Relaxed point defects in ReSTe (F-43m)

Each is one defect in a periodic cell, named by the atoms that it adds and removes. Nearby atoms may have rearranged, and its site needn't be the most stable one. Unless it was free, the lattice is the bulk crystal's, which may come from another functional.

One interstitial Te atom (Re16S16Te17, charge +2), loosely relaxed in r2SCAN+rVV10:
49
Lattice="0 10.078 0 -10.078 0 0 0 0 10.078" pbc="T T T"
Re -0.954 3.896 0.947
Re -4.128 0.95 1.016
Re -9.092 5.921 1.01
Re -6.136 9.081 0.989
Te -8.821 8.708 1.249
Te -1.372 1.24 1.265
S -6.429 1.309 1.274
S -8.727 3.621 1.255
Te -3.762 3.708 1.27
Te -6.338 6.289 1.281
S -1.29 6.055 1.492
S -3.954 8.755 1.501
S -8.733 1.266 3.528
S -6.307 3.733 3.723
Te -1.248 3.735 3.713
S -3.704 6.352 3.742
S -1.331 8.727 3.686
Te -3.766 1.278 3.766
Te -8.779 6.288 3.775
Te -6.342 8.782 3.756
Re -0.943 0.963 3.897
Re -4.018 4.053 4.048
Re -9.097 9.071 3.976
Re -5.997 6.021 4.053
Re -9.029 1.067 5.834
Re -0.945 9.245 5.943
S -1.255 1.528 6.047
Re -5.982 4.059 6.008
Re -4.02 6.035 6.037
Te -6.223 1.269 6.234
Te -8.762 3.848 6.228
S -3.686 3.747 6.34
S -6.312 6.349 6.343
S -8.752 8.854 6.265
Te -1.251 6.46 6.442
Te -3.702 8.803 6.434
Te -0.983 0.155 8.412
Te -8.618 1.421 8.525
S -1.288 3.629 8.702
S -3.776 1.201 8.802
Te -6.286 3.738 8.774
Te -3.822 6.21 8.822
S -8.848 6.341 8.805
S -6.401 8.714 8.757
Re -6.038 0.916 9.082
Re -9.09 4.033 9.053
Re -1.031 5.903 9.19
Re -4.13 8.989 9.225
Te -1.588 8.324 10.025

One interstitial Te atom (Re16S16Te17, charge -2), loosely relaxed in r2SCAN+rVV10:
49
Lattice="0 10.078 0 -10.078 0 0 0 0 10.078" pbc="T T T"
Re -4.245 0.944 1.029
Re -9.091 6.03 0.987
Re -0.908 4.038 1.057
Re -6.137 9.008 1.062
S -8.695 3.749 1.266
Te -6.327 6.264 1.342
S -1.329 6.32 1.291
S -6.49 1.226 1.352
Te -1.007 1.267 1.416
Te -3.796 3.688 1.401
Te -8.879 8.764 1.364
S -3.815 8.771 1.4
S -8.739 1.287 3.779
Te -3.77 1.266 3.758
S -6.294 3.694 3.795
Te -1.237 3.775 3.783
Te -8.792 6.298 3.803
S -3.725 6.338 3.76
Te -6.346 8.77 3.833
S -1.332 8.81 3.795
Re -0.934 1.012 4.097
Re -4.022 4.046 4.11
Re -6.018 5.995 4.112
Re -9.11 9.082 4.128
Re -9.093 1.025 6.07
Re -5.936 4.006 6.078
Re -4.018 6.02 6.066
Re -1.02 9.181 6.087
Te -6.341 1.234 6.341
Te -8.615 3.771 6.28
Te -1.275 6.504 6.289
S -1.329 1.396 6.352
S -3.644 3.722 6.384
S -6.312 6.285 6.415
S -8.818 8.813 6.44
Te -3.806 8.796 6.386
S -0.896 4.179 7.702
S -4.047 1.078 8.741
Te -8.947 1.335 8.825
Te -3.738 6.205 8.842
S -8.721 6.43 8.779
Te -6.297 3.688 8.862
S -6.489 8.629 8.851
Te -1.368 8.844 8.89
Te -2.13 2.763 9.123
Re -9.035 4.115 9.053
Re -0.947 6.081 9.073
Re -6.258 0.861 9.152
Re -4.188 8.949 9.181

One interstitial Te atom (Re16S16Te17, charge -4, atomic moments summing to 2 μB), loosely relaxed in r2SCAN+rVV10:
49
Lattice="0 10.078 0 -10.078 0 0 0 0 10.078" pbc="T T T"
Re -5.999 9.115 0.852
Re -4.027 1.01 0.984
Re -1.063 3.974 1.1
Te -6.432 6.324 1.125
Te -8.79 8.684 1.126
Re -9.237 5.88 1.169
Te -1.279 1.242 1.294
S -6.333 1.317 1.262
Te -3.795 3.758 1.295
S -3.719 8.782 1.262
S -8.846 3.614 1.562
S -1.425 6.268 1.563
Te -6.327 8.788 3.594
S -8.78 1.322 3.657
S -6.327 3.689 3.715
S -3.717 6.335 3.66
S -1.346 8.788 3.714
Te -3.76 1.277 3.763
Te -1.292 3.745 3.832
Re -6.04 5.994 3.823
Te -8.804 6.312 3.835
Re -9.121 9.077 3.823
Re -0.981 1.004 4.039
Re -4.033 4.056 4.039
Re -9.087 1.192 5.987
Re -5.988 4.152 5.988
Re -3.843 6.026 5.991
S -6.08 6.495 6.047
S -8.619 9.033 6.047
Re -0.884 9.126 5.988
S -1.303 1.328 6.337
Te -6.285 1.407 6.286
S -3.708 3.732 6.337
Te -3.629 8.828 6.286
Te -8.746 3.851 6.426
Te -1.185 6.368 6.429
Te -7.914 7.203 7.998
S -6.124 8.99 8.582
Te -8.701 1.093 8.765
S -3.6 1.436 8.797
Te -6.294 3.827 8.794
Te -3.943 6.414 8.766
Te -1.209 8.821 8.794
S -1.27 3.767 8.88
S -9.304 5.809 9.026
Re -5.904 1.107 9.053
Re -3.929 9.21 9.053
Re -8.99 3.665 9.327
Re -1.37 6.125 9.328

One interstitial Te atom (Re16S16Te17, charge +1, atomic moments summing to 0.8 μB), loosely relaxed in r2SCAN+rVV10:
49
Lattice="0 10.078 0 -10.078 0 0 0 0 10.078" pbc="T T T"
Re -0.942 3.893 0.949
Re -4.105 0.947 1.013
Re -9.094 5.939 1.008
Re -6.15 9.099 0.989
S -8.713 3.64 1.248
Te -8.835 8.723 1.244
Te -1.349 1.231 1.255
S -6.407 1.329 1.262
Te -3.751 3.703 1.268
Te -6.343 6.3 1.279
S -1.294 6.054 1.489
S -3.971 8.747 1.499
S -8.725 1.28 3.563
S -6.307 3.733 3.716
Te -1.244 3.73 3.715
S -3.705 6.35 3.735
S -1.332 8.729 3.671
Te -3.761 1.271 3.765
Te -8.778 6.296 3.772
Te -6.344 8.792 3.757
Re -0.94 0.964 3.9
Re -4.019 4.05 4.045
Re -6 6.022 4.049
Re -9.095 9.079 3.973
Re -9.04 1.059 5.867
Re -0.953 9.226 5.934
Re -5.986 4.06 6.005
Re -4.025 6.032 6.031
S -1.279 1.501 6.06
Te -6.233 1.277 6.244
Te -8.761 3.84 6.242
S -3.69 3.744 6.336
S -6.314 6.35 6.341
S -8.757 8.843 6.263
Te -1.258 6.448 6.443
Te -3.717 8.794 6.429
Te -0.953 0.101 8.387
Te -8.593 1.425 8.608
S -1.269 3.62 8.706
S -3.746 1.177 8.794
Te -6.275 3.753 8.772
Te -3.842 6.189 8.816
S -8.862 6.368 8.802
S -6.426 8.738 8.754
Re -9.071 4.06 9.047
Re -6.007 0.942 9.069
Re -1.036 5.898 9.194
Re -4.154 8.977 9.23
Te -1.628 8.319 10.01

One interstitial Te atom (Re16S16Te17, charge -3, atomic moments summing to 0.9 μB), loosely relaxed in r2SCAN+rVV10:
49
Lattice="0 10.078 0 -10.078 0 0 0 0 10.078" pbc="T T T"
Re -9.104 6.021 0.984
Re -4.219 0.938 1.054
Re -0.932 4.042 1.07
Re -6.121 9.011 1.07
S -8.716 3.73 1.269
Te -6.337 6.265 1.339
S -1.332 6.335 1.288
S -6.476 1.231 1.354
Te -1.115 1.246 1.405
Te -3.804 3.713 1.396
Te -8.864 8.766 1.351
S -3.805 8.756 1.412
S -8.736 1.288 3.769
Te -3.788 1.27 3.778
S -6.302 3.691 3.8
Te -1.238 3.78 3.784
Te -8.802 6.302 3.803
S -3.731 6.34 3.756
Te -6.344 8.772 3.836
S -1.33 8.814 3.788
Re -0.928 1.018 4.094
Re -4.029 4.048 4.108
Re -6.027 5.994 4.111
Re -9.107 9.083 4.12
Re -9.079 1.014 6.064
Re -5.93 4.008 6.082
Re -4.024 6.027 6.06
Re -1.019 9.19 6.076
Te -6.326 1.235 6.348
Te -8.604 3.754 6.293
Te -1.285 6.519 6.282
S -1.309 1.41 6.35
S -3.634 3.734 6.38
S -6.319 6.289 6.414
S -8.821 8.803 6.432
Te -3.801 8.801 6.392
S -0.871 4.189 7.666
S -4.026 1.075 8.756
Te -8.936 1.287 8.836
Te -3.759 6.206 8.842
S -8.733 6.402 8.78
Te -6.292 3.687 8.867
S -6.471 8.632 8.861
Te -1.358 8.84 8.886
Te -2.119 2.804 9.09
Re -9.007 4.085 9.056
Re -0.966 6.111 9.074
Re -6.257 0.859 9.156
Re -4.175 8.939 9.194

One interstitial Te atom (Re16S16Te17, charge -5, atomic moments summing to 1 μB), loosely relaxed in r2SCAN+rVV10:
49
Lattice="0 10.078 0 -10.078 0 0 0 0 10.078" pbc="T T T"
Re -6.005 9.115 0.858
Re -4.031 1 0.981
Te -6.445 6.338 1.119
Te -8.805 8.734 1.139
S -6.329 1.316 1.246
Re -1.095 4.008 1.175
Re -9.263 5.936 1.204
Te -1.294 1.267 1.287
Te -3.816 3.762 1.284
S -3.724 8.776 1.264
S -1.453 6.321 1.532
S -8.888 3.717 1.757
S -8.81 1.322 3.523
S -3.705 6.342 3.646
Te -6.313 8.812 3.598
S -6.315 3.722 3.669
S -1.311 8.771 3.723
Te -3.78 1.277 3.759
Re -6.028 6.02 3.813
Te -1.33 3.749 3.876
Te -8.792 6.364 3.857
Re -9.097 9.124 3.874
Re -1.001 1 4.005
Re -4.035 4.067 4.033
Re -9.044 1.179 5.817
Re -6.009 4.158 5.945
Re -3.847 6.04 5.974
S -6.091 6.504 6.048
Re -0.877 9.147 5.993
S -8.601 9.043 6.108
Te -8.739 3.829 6.168
Te -6.296 1.424 6.262
S -1.228 1.355 6.319
S -3.729 3.754 6.342
Te -3.627 8.842 6.284
Te -1.185 6.374 6.43
Te -7.95 7.127 8.009
S -6.143 8.97 8.584
Te -8.687 1.129 8.77
S -3.603 1.412 8.788
Te -6.336 3.792 8.802
Te -3.924 6.386 8.769
Te -1.202 8.792 8.79
S -1.201 3.687 8.953
S -9.271 5.644 9.034
Re -5.902 1.088 9.051
Re -3.933 9.184 9.051
Re -1.334 6.075 9.306
Re -8.953 3.563 9.583

One interstitial S atom (Re16S17Te16, charge -4), loosely relaxed in r2SCAN+rVV10:
49
Lattice="0 10.078 0 -10.078 0 0 0 0 10.078" pbc="T T T"
Re -6.027 9.105 0.899
Re -4.05 1.009 0.981
Re -1.018 4.014 1.084
Re -9.132 5.918 1.152
Te -6.361 6.319 1.17
Te -8.801 8.736 1.2
S -6.35 1.32 1.265
Te -1.281 1.261 1.271
Te -3.768 3.765 1.257
S -3.743 8.781 1.26
S -8.801 3.634 1.519
S -1.322 6.301 1.558
S -8.761 1.356 3.646
S -3.705 6.32 3.564
S -6.342 3.733 3.707
Te -6.302 8.816 3.665
S -1.29 8.8 3.714
Te -3.756 1.273 3.75
Te -1.282 3.751 3.814
Re -5.99 6.027 3.888
Te -8.782 6.35 3.852
Re -0.966 1.016 4.032
Re -4.033 4.044 3.999
Re -9.073 9.137 3.973
Re -9.058 1.069 5.948
Re -3.89 6.075 5.851
Re -5.979 4.124 5.99
Re -0.911 9.122 5.997
S -6.121 6.468 6.147
S -8.655 8.911 6.222
S -1.265 1.334 6.331
Te -6.272 1.362 6.281
S -3.689 3.801 6.309
Te -1.248 6.377 6.328
Te -3.665 8.817 6.282
Te -8.752 3.803 6.417
S -7.993 6.867 7.882
S -6.253 8.895 8.65
Te -8.735 1.13 8.749
S -3.663 1.394 8.778
Te -6.279 3.801 8.788
Te -3.904 6.402 8.825
Te -1.282 8.85 8.804
S -1.256 3.854 8.863
S -9.246 5.943 8.988
Re -5.956 1.06 9.056
Re -4.013 9.176 9.065
Re -8.986 3.749 9.277
Re -1.372 6.185 9.349

One interstitial S atom (Re16S17Te16, charge +1, atomic moments summing to 0.8 μB), relaxed in r2SCAN+rVV10:
49
Lattice="0 10.078 0 -10.078 0 0 0 0 10.078" pbc="T T T"
S -0.171 9.855 0.536
Re -4.113 1.028 0.98
Re -1.009 4.122 0.975
Re -9.047 5.963 0.982
Re -5.957 9.066 0.98
S -6.409 1.269 1.285
S -8.806 3.667 1.28
Te -3.81 3.829 1.273
Te -6.24 6.259 1.275
S -1.251 6.416 1.279
S -3.661 8.823 1.275
Te -1.543 1.551 1.455
Te -8.51 8.517 1.486
S -1.275 8.796 3.649
S -8.774 1.297 3.659
S -6.343 3.73 3.728
S -3.718 6.355 3.725
Te -3.81 1.292 3.794
Te -1.282 3.824 3.789
Te -8.782 6.258 3.804
Te -6.245 8.793 3.799
Re -0.989 1.011 4.037
Re -9.061 9.083 4.049
Re -4.053 4.065 4.057
Re -6.007 6.02 4.059
Re -0.989 9.091 5.939
Re -9.077 1.003 5.952
Re -6.017 4.057 6.018
Re -4.045 6.029 6.016
Te -6.302 1.287 6.281
S -1.29 1.304 6.328
S -3.726 3.734 6.349
Te -8.789 3.778 6.279
Te -1.272 6.311 6.27
S -8.778 8.791 6.341
Te -3.768 8.803 6.269
S -6.339 6.348 6.35
Te -8.732 1.358 8.647
Te -1.403 8.688 8.584
S -3.75 1.33 8.762
S -1.316 3.747 8.762
Te -6.312 3.765 8.783
S -8.744 6.339 8.766
Te -3.765 6.312 8.789
S -6.343 8.759 8.768
Re -6.031 0.98 9.069
Re -9.095 4.058 9.065
Re -0.969 6.033 9.064
Re -4.056 9.105 9.061

One interstitial S atom (Re16S17Te16, charge -3, atomic moments summing to 1 μB), loosely relaxed in r2SCAN+rVV10:
49
Lattice="0 10.078 0 -10.078 0 0 0 0 10.078" pbc="T T T"
Re -6.023 9.112 0.89
Re -4.041 1.01 0.971
Re -1.037 4.031 1.068
Re -9.195 5.949 1.128
Te -6.406 6.323 1.153
Te -8.804 8.741 1.202
S -6.344 1.323 1.255
Te -1.287 1.278 1.279
Te -3.781 3.772 1.275
S -3.738 8.786 1.269
S -8.823 3.668 1.525
S -1.395 6.323 1.506
S -8.77 1.362 3.646
Te -6.311 8.806 3.648
S -6.318 3.705 3.692
S -3.73 6.352 3.68
S -1.299 8.795 3.733
Te -3.749 1.291 3.753
Te -1.283 3.772 3.805
Te -8.803 6.353 3.834
Re -6.052 6.006 3.854
Re -0.977 1.017 4.032
Re -4.028 4.068 4.033
Re -9.085 9.15 3.971
Re -9.062 1.072 5.943
Re -6.002 4.118 5.981
Re -3.847 6.026 6.006
Re -0.912 9.138 6.011
S -6.11 6.448 6.106
S -8.663 8.917 6.208
S -1.266 1.346 6.333
Te -6.285 1.356 6.276
S -3.71 3.732 6.326
Te -3.666 8.83 6.293
Te -8.751 3.804 6.41
Te -1.204 6.378 6.422
S -7.978 6.869 7.891
S -6.226 8.898 8.64
Te -8.719 1.125 8.733
S -3.651 1.393 8.775
Te -6.279 3.794 8.78
S -1.241 3.814 8.85
Te -3.904 6.389 8.774
Te -1.251 8.858 8.797
Re -5.943 1.051 9.048
S -9.177 5.926 8.985
Re -3.996 9.175 9.057
Re -8.974 3.737 9.289
Re -1.286 6.174 9.266

Re in place of one Te atom (Re17S16Te15, charge +1, atomic moments summing to 1.7 μB), loosely relaxed in r2SCAN+rVV10:
48
Lattice="0 10.078 0 -10.078 0 0 0 0 10.078" pbc="T T T"
Re -4.073 1 1.013
Re -0.961 4.026 1.027
Re -9.077 6.004 1.014
Re -6.051 9.118 1.026
Te -1.289 1.245 1.262
Te -3.741 3.768 1.31
Te -6.309 6.336 1.31
S -1.284 6.332 1.339
Te -8.832 8.788 1.263
S -3.745 8.793 1.338
S -6.367 1.332 1.35
S -8.746 3.711 1.351
S -8.751 1.327 3.727
S -1.277 8.801 3.736
Te -3.732 1.307 3.769
S -6.336 3.742 3.756
Te -1.27 3.781 3.793
Te -8.771 6.346 3.77
S -3.719 6.359 3.754
Te -6.298 8.808 3.792
Re -0.969 1.007 4.052
Re -4.044 4.07 4.082
Re -6.008 6.034 4.082
Re -9.071 9.109 4.052
Re -9.079 0.999 6.023
Re -6.01 4.069 6.046
Re -0.956 9.123 6.045
Re -4.039 6.039 6.051
Te -6.303 1.294 6.349
Te -8.784 3.775 6.35
S -1.278 1.335 6.357
S -3.722 3.745 6.373
S -6.333 6.356 6.373
Te -1.238 6.352 6.362
S -8.745 8.8 6.357
Te -3.727 8.841 6.36
Re -1.677 8.402 8.416
Te -8.82 1.258 8.794
S -3.733 1.327 8.808
S -1.271 3.706 8.815
Te -6.293 3.786 8.819
S -8.752 6.345 8.809
Te -3.703 6.375 8.804
S -6.371 8.807 8.815
Re -6.046 1.016 9.132
Re -9.062 4.031 9.132
Re -0.942 6.007 9.136
Re -4.069 9.137 9.135

Re in place of one Te atom (Re17S16Te15, charge -1, atomic moments summing to 1.7 μB), loosely relaxed in r2SCAN+rVV10:
48
Lattice="0 10.078 0 -10.078 0 0 0 0 10.078" pbc="T T T"
Re -4.073 1.01 1.016
Re -0.956 4.018 1.026
Re -9.073 6.009 1.006
Re -6.066 9.126 1.033
Te -1.286 1.245 1.235
Te -8.838 8.795 1.236
S -6.368 1.346 1.338
S -8.739 3.716 1.338
Te -3.736 3.768 1.298
Te -6.313 6.346 1.297
S -1.279 6.33 1.341
S -3.756 8.806 1.363
S -1.25 8.827 3.645
S -8.722 1.348 3.712
S -6.347 3.729 3.74
S -3.732 6.341 3.717
Te -3.729 1.295 3.772
Te -1.266 3.792 3.79
Te -8.784 6.346 3.768
Te -6.292 8.806 3.791
Re -0.947 1.03 4.006
Re -9.049 9.128 4.011
Re -4.051 4.055 4.055
Re -6.02 6.024 4.056
Re -0.949 9.134 5.938
Re -9.071 1.004 6.003
Re -6.018 4.057 6.031
Re -4.038 6.036 5.997
Te -6.304 1.289 6.344
S -1.279 1.32 6.321
S -3.725 3.747 6.349
Te -8.785 3.77 6.34
S -6.324 6.35 6.35
Te -1.273 6.372 6.299
S -8.765 8.798 6.332
Te -3.7 8.8 6.286
Re -1.838 8.267 8.272
Te -8.821 1.254 8.79
S -3.712 1.297 8.805
S -1.266 3.72 8.806
Te -6.287 3.787 8.809
Te -3.747 6.327 8.826
S -8.775 6.363 8.798
S -6.346 8.807 8.811
Re -6.039 1.016 9.121
Re -9.057 4.035 9.12
Re -0.955 6.023 9.167
Re -4.043 9.121 9.192

Re in place of one Te atom (Re17S16Te15, charge -3), loosely relaxed in r2SCAN+rVV10:
48
Lattice="0 10.078 0 -10.078 0 0 0 0 10.078" pbc="T T T"
Re -0.99 4.047 0.936
Re -6.03 9.087 0.936
Re -4.085 1 0.965
Re -9.077 5.993 0.965
Te -1.334 1.185 1.155
Te -8.893 8.744 1.155
S -6.391 1.29 1.273
S -8.786 3.687 1.271
Te -3.755 3.766 1.268
Te -6.311 6.321 1.268
S -1.286 6.344 1.326
S -3.733 8.791 1.327
S -8.74 1.338 3.689
Te -3.737 1.279 3.727
S -6.332 3.745 3.71
Te -1.267 3.764 3.718
Te -8.798 6.341 3.727
S -3.719 6.357 3.748
Te -6.313 8.81 3.719
Re -0.961 1.031 3.918
Re -9.047 9.117 3.918
Re -4.043 4.061 4.049
Re -6.016 6.035 4.049
S -1.303 8.775 4.064
Re -9.12 0.958 5.992
Re -6.03 4.047 6.005
Re -4.044 6.032 6.035
S -1.337 1.281 6.249
Te -6.335 1.26 6.289
Te -8.817 3.743 6.289
S -3.739 3.732 6.343
S -6.344 6.339 6.343
S -8.798 8.741 6.25
Te -1.274 6.345 6.382
Te -3.733 8.803 6.382
Re -1.021 9.058 6.697
Te -8.864 1.214 8.743
S -1.322 3.793 8.724
S -6.285 8.756 8.725
S -3.745 1.348 8.754
Te -6.328 3.75 8.774
S -8.731 6.334 8.753
Te -3.703 6.375 8.815
Re -1.208 8.872 8.93
Re -6.037 0.973 9.061
Re -9.104 4.041 9.06
Re -0.955 6.104 9.108
Re -3.971 9.123 9.109

Re in place of one Te atom (Re17S16Te15, charge +2, atomic moments summing to 0.9 μB), relaxed in r2SCAN+rVV10:
48
Lattice="0 10.078 0 -10.078 0 0 0 0 10.078" pbc="T T T"
Re -4.071 0.993 1.006
Re -0.958 4.033 1.02
Re -9.085 6.007 1.006
Re -6.045 9.12 1.02
Te -1.288 1.25 1.273
S -6.362 1.332 1.337
S -8.747 3.716 1.337
Te -3.734 3.755 1.33
Te -6.323 6.344 1.329
S -1.286 6.334 1.348
Te -8.828 8.791 1.273
S -3.744 8.792 1.348
S -8.748 1.33 3.726
S -1.278 8.8 3.74
Te -3.738 1.299 3.771
S -6.339 3.74 3.76
Te -1.268 3.785 3.793
Te -8.779 6.34 3.771
S -3.719 6.359 3.756
Te -6.293 8.81 3.793
Re -0.967 1.006 4.047
Re -9.072 9.111 4.047
Re -4.048 4.071 4.086
Re -6.007 6.03 4.086
Re -9.08 0.999 6.018
Re -6.007 4.071 6.047
Re -0.954 9.124 6.045
Re -4.039 6.039 6.051
Te -6.307 1.297 6.348
Te -8.781 3.771 6.349
S -1.278 1.336 6.353
S -3.719 3.744 6.375
S -6.333 6.359 6.375
Te -1.242 6.357 6.364
S -8.742 8.8 6.353
Te -3.721 8.835 6.364
Re -1.68 8.398 8.421
Te -8.817 1.261 8.788
S -3.721 1.322 8.802
S -1.276 3.709 8.813
Te -6.291 3.787 8.816
S -8.756 6.358 8.802
Te -3.719 6.358 8.818
S -6.369 8.803 8.813
Re -6.033 1.006 9.119
Re -9.072 4.045 9.119
Re -0.951 6.02 9.138
Re -4.058 9.127 9.138

Re in place of one Te atom (Re17S16Te15, charge -2, atomic moments summing to 0.9 μB), loosely relaxed in r2SCAN+rVV10:
48
Lattice="0 10.078 0 -10.078 0 0 0 0 10.078" pbc="T T T"
Re -0.984 4.037 0.946
Re -6.04 9.094 0.945
Re -4.098 1.003 0.971
Re -9.074 5.979 0.971
Te -1.342 1.174 1.16
Te -8.903 8.735 1.161
S -6.402 1.297 1.279
S -8.781 3.675 1.28
Te -3.754 3.767 1.271
Te -6.31 6.324 1.27
S -1.279 6.332 1.326
S -3.746 8.798 1.326
S -8.749 1.329 3.68
Te -3.744 1.28 3.733
S -6.33 3.747 3.714
Te -1.265 3.759 3.725
Te -8.798 6.334 3.733
S -3.717 6.36 3.746
Te -6.32 8.811 3.723
Re -0.967 1.017 3.928
Re -9.061 9.111 3.928
S -1.312 8.766 4.046
Re -4.04 4.064 4.052
Re -6.013 6.037 4.052
Re -9.111 0.967 5.989
Re -6.025 4.053 6.006
Re -4.037 6.041 6.037
Te -6.33 1.265 6.287
S -1.327 1.305 6.253
Te -8.812 3.748 6.287
S -3.734 3.74 6.347
S -6.338 6.344 6.347
S -8.773 8.751 6.253
Te -1.261 6.347 6.377
Te -3.731 8.816 6.377
Re -1.001 9.077 6.635
Te -8.857 1.22 8.733
S -1.317 3.774 8.732
S -6.303 8.761 8.731
S -3.753 1.338 8.758
Te -6.327 3.751 8.776
S -8.739 6.324 8.758
Te -3.677 6.401 8.81
Re -1.212 8.865 8.893
Re -6.049 0.978 9.066
Re -9.099 4.029 9.066
Re -0.942 6.072 9.108
Re -4.005 9.135 9.108

Re in place of one Te atom (Re17S16Te15, charge -4, atomic moments summing to 0.8 μB), loosely relaxed in r2SCAN+rVV10:
48
Lattice="0 10.078 0 -10.078 0 0 0 0 10.078" pbc="T T T"
Re -0.989 4.044 0.936
Re -6.032 9.089 0.935
Re -4.091 1.007 0.958
Re -9.071 5.986 0.958
Te -1.335 1.172 1.148
Te -8.904 8.743 1.148
S -6.394 1.296 1.273
S -8.781 3.683 1.272
Te -3.755 3.776 1.268
Te -6.301 6.323 1.267
S -1.292 6.346 1.332
S -3.731 8.785 1.332
S -8.738 1.34 3.69
Te -3.739 1.277 3.726
S -6.333 3.744 3.702
Te -1.267 3.768 3.721
Te -8.8 6.339 3.726
S -3.72 6.358 3.733
Te -6.309 8.81 3.72
Re -0.96 1.036 3.922
Re -9.042 9.118 3.922
Re -4.043 4.063 4.048
Re -6.015 6.034 4.047
S -1.301 8.777 4.062
Re -9.116 0.962 5.994
Re -6.036 4.042 6.005
Re -4.045 6.032 6.032
Te -6.332 1.258 6.286
S -1.335 1.282 6.25
Te -8.819 3.746 6.286
S -3.738 3.732 6.344
S -6.345 6.34 6.344
S -8.796 8.743 6.25
Te -1.274 6.347 6.387
Te -3.731 8.804 6.387
Re -1.015 9.063 6.703
Te -8.87 1.207 8.745
S -3.751 1.346 8.746
S -1.324 3.794 8.723
S -8.732 6.326 8.746
S -6.283 8.754 8.723
Te -6.328 3.75 8.777
Te -3.701 6.377 8.826
Re -1.205 8.873 8.939
Re -6.041 0.974 9.06
Re -9.104 4.036 9.059
Re -0.961 6.11 9.119
Re -3.965 9.117 9.119

Re in place of one S atom (Re17S15Te16, charge +1), loosely relaxed in r2SCAN+rVV10:
48
Lattice="0 10.078 0 -10.078 0 0 0 0 10.078" pbc="T T T"
Re -3.982 0.996 0.988
Re -9.083 6.096 0.988
Re -0.898 4.07 1.061
Re -6.008 9.18 1.061
Te -1.206 1.305 1.32
Te -3.722 3.731 1.252
Te -6.348 6.356 1.252
S -1.308 6.358 1.312
S -3.72 8.77 1.312
Te -8.773 8.873 1.321
S -6.224 1.484 1.496
S -8.594 3.855 1.496
Re -6.929 3.149 3.174
S -3.819 6.26 3.627
S -1.241 8.837 3.69
Te -3.725 1.232 3.751
Te -1.343 3.768 3.804
Te -8.847 6.353 3.751
Te -6.31 8.735 3.804
S -8.583 1.494 3.852
Re -4.191 3.976 3.927
Re -6.102 5.887 3.926
Re -0.915 1.04 4.068
Re -9.038 9.163 4.068
Re -6.153 3.925 5.821
Re -4.161 5.918 5.921
Re -0.987 9.091 6.002
Re -9.093 0.985 6.087
S -3.876 3.614 6.213
S -6.464 6.202 6.213
Te -6.343 1.22 6.341
Te -8.858 3.735 6.341
Te -1.353 6.297 6.295
Te -3.781 8.725 6.296
S -1.317 1.298 6.36
S -8.78 8.761 6.36
Te -6.313 3.765 8.713
S -3.72 1.31 8.759
Te -3.792 6.286 8.758
S -8.768 6.358 8.76
Te -1.299 8.779 8.773
Te -8.777 1.301 8.878
S -1.228 3.688 8.867
S -6.39 8.85 8.867
Re -0.974 5.999 9.106
Re -4.079 9.104 9.106
Re -6.011 1.054 9.172
Re -9.025 4.067 9.172

Re in place of one S atom (Re17S15Te16, charge -1, atomic moments summing to 1.7 μB), loosely relaxed in r2SCAN+rVV10:
48
Lattice="0 10.078 0 -10.078 0 0 0 0 10.078" pbc="T T T"
Re -3.975 1.001 0.991
Re -9.078 6.105 0.992
Re -0.895 4.074 1.056
Re -6.006 9.184 1.056
Te -3.718 3.748 1.248
Te -6.331 6.361 1.248
Te -1.199 1.316 1.317
S -1.304 6.361 1.316
S -3.718 8.775 1.316
Te -8.763 8.88 1.317
S -6.22 1.495 1.503
S -8.584 3.86 1.503
Re -6.923 3.155 3.155
S -3.827 6.253 3.637
S -1.23 8.85 3.701
Te -3.711 1.243 3.75
Te -1.324 3.789 3.8
Te -8.838 6.369 3.752
Te -6.291 8.756 3.8
S -8.566 1.513 3.856
Re -4.176 3.968 3.951
Re -6.113 5.904 3.951
Re -0.906 1.056 4.068
Re -9.024 9.173 4.068
Re -6.129 3.951 5.86
Re -4.139 5.941 5.939
Re -0.977 9.103 6.012
Re -9.081 0.999 6.094
S -3.85 3.639 6.237
S -6.442 6.23 6.237
Te -1.323 6.306 6.298
Te -3.774 8.757 6.298
Te -6.327 1.238 6.353
S -1.305 1.315 6.359
Te -8.842 3.753 6.353
S -8.765 8.776 6.36
Te -6.285 3.795 8.737
S -3.716 1.317 8.765
Te -3.777 6.301 8.759
S -8.762 6.363 8.766
Te -1.282 8.798 8.788
Te -8.765 1.314 8.88
S -1.227 3.705 8.857
S -6.375 8.852 8.857
Re -0.973 6.016 9.104
Re -4.064 9.106 9.104
Re -6.006 1.057 9.17
Re -9.022 4.073 9.17

Re in place of one S atom (Re17S15Te16, charge -3), relaxed in r2SCAN+rVV10:
48
Lattice="0 10.078 0 -10.078 0 0 0 0 10.078" pbc="T T T"
Re -3.98 1.004 0.993
Re -9.075 6.1 0.992
Re -6.014 9.186 1.049
Re -0.891 4.066 1.05
Te -3.721 3.756 1.242
Te -6.323 6.357 1.241
Te -1.204 1.315 1.313
S -1.305 6.35 1.322
S -3.73 8.775 1.322
Te -8.765 8.876 1.313
S -6.229 1.515 1.52
S -8.563 3.852 1.522
Re -6.966 3.115 3.115
S -3.831 6.25 3.641
Te -3.717 1.249 3.749
Te -8.831 6.364 3.748
S -1.238 8.842 3.707
S -8.561 1.52 3.846
Te -1.317 3.783 3.792
Te -6.297 8.762 3.791
Re -4.166 3.964 3.96
Re -6.117 5.911 3.959
Re -0.916 1.05 4.067
Re -9.03 9.164 4.066
Re -6.121 3.959 5.887
Re -4.128 5.953 5.945
Re -0.977 9.103 6.016
Re -9.081 1 6.087
S -3.839 3.649 6.247
S -6.432 6.241 6.245
Te -1.309 6.303 6.299
Te -3.777 8.77 6.298
Te -6.327 1.243 6.356
S -1.304 1.318 6.356
Te -8.836 3.753 6.357
S -8.762 8.776 6.356
S -3.722 1.318 8.764
S -1.234 3.714 8.848
Te -6.284 3.795 8.756
Te -3.775 6.303 8.764
S -8.761 6.357 8.764
S -6.365 8.845 8.847
Te -1.279 8.8 8.794
Te -8.763 1.316 8.876
Re -0.975 6.026 9.104
Re -4.053 9.104 9.104
Re -6.008 1.05 9.162
Re -9.029 4.071 9.163
